Relaxed structures from a DFT study of the 180° domain wall on (10-10) in wurtzite Al0.917B0.083N

They can include metastable forms and reference structures, such as a clean host or a free molecule. Learned potentials proposed many of the starting structures, and made any amorphous part.

The alloy with the wall at one place (Al99B9N108), relaxed in r2SCAN+rVV10:
216
Lattice="9.8188 0 0 0 9.1827 0 -0.0647 1.5198 23.8989" pbc="T T T"
N 2.623 5.277 0.742
N 2.678 2.189 0.909
Al 4.596 2.19 0.924
N 7.575 2.209 0.908
Al 9.481 2.17 0.917
Al 4.528 5.29 0.903
N 7.569 5.271 0.925
Al 9.478 5.311 0.929
Al 4.595 8.332 0.933
B 9.411 8.326 0.936
N 2.728 8.357 0.946
N 7.77 8.33 0.97
N 0.162 0.503 1.678
Al 2.103 3.726 1.74
Al 2.05 6.827 1.681
N 0.153 6.98 1.683
Al 2.055 0.674 1.77
N 5.185 0.657 1.826
Al 7.074 0.669 1.801
N 0.234 3.739 1.77
Al 7.001 3.741 1.789
N 5.112 3.752 1.786
N 5.171 6.811 1.797
Al 7.047 6.81 1.788
Al 9.524 0.642 3.53
N 2.656 6.771 3.485
Al 9.458 6.851 3.522
Al 4.502 0.698 3.603
N 7.632 0.672 3.587
N 2.594 0.847 3.613
N 2.597 3.584 3.611
Al 4.5 3.704 3.566
N 7.626 3.726 3.575
Al 9.516 3.721 3.554
Al 4.54 6.807 3.579
N 7.57 6.819 3.581
N 0.411 2.187 4.395
B 2.051 2.199 4.397
N 5.167 2.208 4.421
Al 2.083 5.232 4.426
N 0.205 5.295 4.41
N 5.116 5.252 4.423
Al 2.157 8.353 4.431
Al 7.023 2.199 4.455
Al 7.007 5.266 4.452
N 0.281 8.323 4.455
Al 6.958 8.342 4.478
N 5.031 8.339 4.612
N 2.595 2.208 5.971
Al 4.497 2.166 6.135
N 7.605 2.176 6.242
Al 9.515 2.186 6.172
N 2.668 5.279 6.201
Al 4.54 5.311 6.19
Al 9.45 5.296 6.202
N 2.87 8.322 6.181
B 4.495 8.332 6.187
N 7.612 8.332 6.205
Al 9.468 8.328 6.199
N 7.55 5.301 6.261
N 5.041 0.52 6.96
Al 2.146 0.672 7.014
Al 2.082 3.717 7.027
N 5.048 6.98 6.98
Al 6.951 0.618 7.095
N 0.253 0.661 7.088
N 0.205 3.742 7.065
N 5.095 3.714 7.064
Al 6.99 3.724 7.106
N 0.246 6.815 7.103
Al 2.149 6.83 7.098
Al 6.945 6.877 7.112
Al 4.594 0.633 8.808
Al 9.402 0.642 8.845
N 2.711 0.681 8.808
N 2.64 3.71 8.845
Al 4.528 3.728 8.845
Al 9.441 3.736 8.846
Al 4.591 6.862 8.828
N 7.556 3.734 8.892
N 2.707 6.841 8.896
Al 9.404 6.845 8.863
N 7.483 6.977 8.947
N 7.48 9.693 8.935
N 0.183 2.185 9.721
Al 2.068 2.156 9.748
N 5.104 2.189 9.733
N 0.175 5.29 9.727
Al 2.07 5.282 9.722
N 5.109 5.284 9.701
N 0.236 8.34 9.727
N 5.306 8.342 9.749
B 6.956 8.338 9.741
Al 6.99 2.154 9.781
Al 6.984 5.32 9.767
Al 2.085 8.384 9.755
N 7.535 8.341 11.299
Al 4.482 2.165 11.514
Al 9.505 2.185 11.523
N 2.635 5.276 11.507
Al 4.521 5.278 11.489
Al 9.437 5.279 11.517
Al 4.537 8.371 11.493
Al 9.458 8.351 11.47
N 2.572 2.035 11.592
N 7.612 2.177 11.557
N 7.551 5.286 11.558
N 2.613 8.51 11.58
N 0.202 3.745 12.393
Al 2.072 3.702 12.398
N 5.078 3.725 12.376
Al 6.968 3.72 12.402
N 0.17 6.824 12.406
N 5.094 6.819 12.366
Al 2.066 6.861 12.395
Al 6.97 6.873 12.368
N 0.386 9.841 12.39
Al 6.98 9.804 12.359
B 2.052 9.85 12.372
N 5.141 9.863 12.384
N 2.627 9.854 13.957
Al 9.439 9.808 14.143
Al 4.541 9.853 14.134
N 2.656 3.735 14.17
Al 4.533 3.735 14.187
N 7.547 3.729 14.188
Al 9.42 3.751 14.166
N 2.703 6.822 14.154
Al 4.578 6.824 14.163
Al 9.376 6.848 14.19
N 7.48 7.006 14.248
N 7.53 9.657 14.188
Al 7.047 2.105 15.031
N 0.135 2.187 14.994
Al 2.05 2.174 14.958
N 5.131 2.19 15.024
N 0.164 5.296 15.021
Al 2.093 5.292 15.009
N 5.087 5.287 15.044
Al 6.987 5.321 15.017
N 0.215 8.33 15.016
N 5.297 8.345 14.996
Al 2.071 8.352 14.965
B 6.937 8.385 14.976
N 2.14 2.176 16.843
N 2.175 8.331 16.839
N 7.208 8.494 16.751
N 7.192 2.023 16.922
Al 0.222 2.179 16.859
Al 5.249 2.163 16.877
Al 0.285 5.287 16.888
N 2.209 5.288 16.868
Al 5.214 5.281 16.917
N 7.117 5.257 16.863
Al 0.225 8.337 16.859
Al 5.318 8.352 16.873
B 7.729 9.855 17.628
Al 2.753 3.722 17.699
N 4.635 3.708 17.696
Al 7.688 3.689 17.704
N 9.553 3.733 17.737
Al 2.816 6.825 17.728
Al 7.624 6.862 17.673
Al 2.757 9.841 17.707
N 4.605 9.84 17.686
N 9.35 9.85 17.715
N 9.493 6.811 17.751
N 4.731 6.829 17.882
N 7.159 9.825 19.23
N 6.899 6.809 19.441
Al 5.263 9.8 19.408
Al 0.312 3.739 19.524
N 7.088 3.726 19.469
N 2.209 3.76 19.521
Al 5.217 3.766 19.465
Al 0.297 6.81 19.509
N 2.15 6.806 19.463
B 5.267 6.811 19.459
Al 0.256 9.835 19.484
N 2.162 9.816 19.499
N 4.707 5.442 20.231
N 4.718 8.165 20.237
N 4.661 2.17 20.325
Al 7.676 2.162 20.28
Al 7.613 5.291 20.328
Al 7.624 8.322 20.299
Al 2.767 2.183 20.354
N 9.55 2.183 20.394
Al 2.81 5.344 20.358
N 9.516 5.282 20.381
Al 2.805 8.263 20.369
N 9.518 8.327 20.427
N 2.174 2.19 22.128
Al 5.231 2.182 22.111
N 7.108 2.162 22.087
Al 5.164 5.308 22.081
N 7.028 5.282 22.11
Al 5.18 8.287 22.082
N 7.052 8.335 22.104
Al 0.302 2.176 22.195
Al 0.349 5.313 22.157
N 2.261 5.448 22.204
N 2.26 8.147 22.22
Al 0.351 8.297 22.221
N 4.641 3.737 22.941
Al 7.638 3.739 22.938
N 4.45 6.798 22.94
Al 2.736 3.773 22.963
N 9.562 3.754 22.97
B 2.822 6.794 22.966
Al 7.639 6.798 22.961
N 9.506 6.79 22.996
Al 2.738 9.813 22.994
N 4.644 9.833 22.96
Al 7.701 9.834 23.005
N 9.606 9.833 23.193
